Relaxed crystal structures

LiMnAs (P42/mmc), relaxed in r2SCAN:
{"group": "P4_2/mmc", "cell": {"a": 4.236, "c": 5.95}, "sites": [["Li", "2f", 0.5, 0.5, 0.25], ["Mn", "2e", 0, 0, 0.25], ["As", "2c", 0, 0.5, 0]]}

LiMnAs (C2), relaxed in r2SCAN:
{"group": "C2", "cell": {"a": 8.128, "b": 8.084, "c": 7.801, "beta": 121.35}, "sites": [["Li", "4c", 0.1094, 0, 0.7422], ["Li", "4c", 0.181, 0.2157, 0.2421], ["Mn", "4c", 0.1085, 0.7075, 0.266], ["Mn", "4c", 0.1322, 0.4358, 0.7643], ["As", "2a", 0, 0.4867, 0], ["As", "2a", 0, 0.9322, 0], ["As", "4c", 0.224, 0.4569, 0.4979]]}

LiMnAs (Fddd), relaxed in r2SCAN:
{"group": "Fddd", "origin": 1, "cell": {"a": 8.593, "b": 8.435, "c": 11.947}, "sites": [["Li", "16g", 0, 0, 0.3787], ["Mn", "16g", 0, 0, 0.1262], ["As", "16e", 0.2403, 0, 0]]}

LiMnAs (P4222), relaxed in r2SCAN:
{"group": "P4_222", "cell": {"a": 6.003, "c": 5.976}, "sites": [["Li", "2b", 0.5, 0.5, 0], ["Li", "2d", 0, 0.5, 0.5], ["Mn", "2a", 0, 0, 0], ["Mn", "2c", 0, 0.5, 0], ["As", "4n", 0.2441, 0.2441, 0.25]]}

LiTcAs (P4/nmm), relaxed in r2SCAN:
{"group": "P4/nmm", "origin": 2, "cell": {"a": 4.046, "c": 6.112}, "sites": [["Li", "2a", 0.75, 0.25, 0], ["Tc", "2b", 0.75, 0.25, 0.5], ["As", "2c", 0.25, 0.25, 0.2628]]}
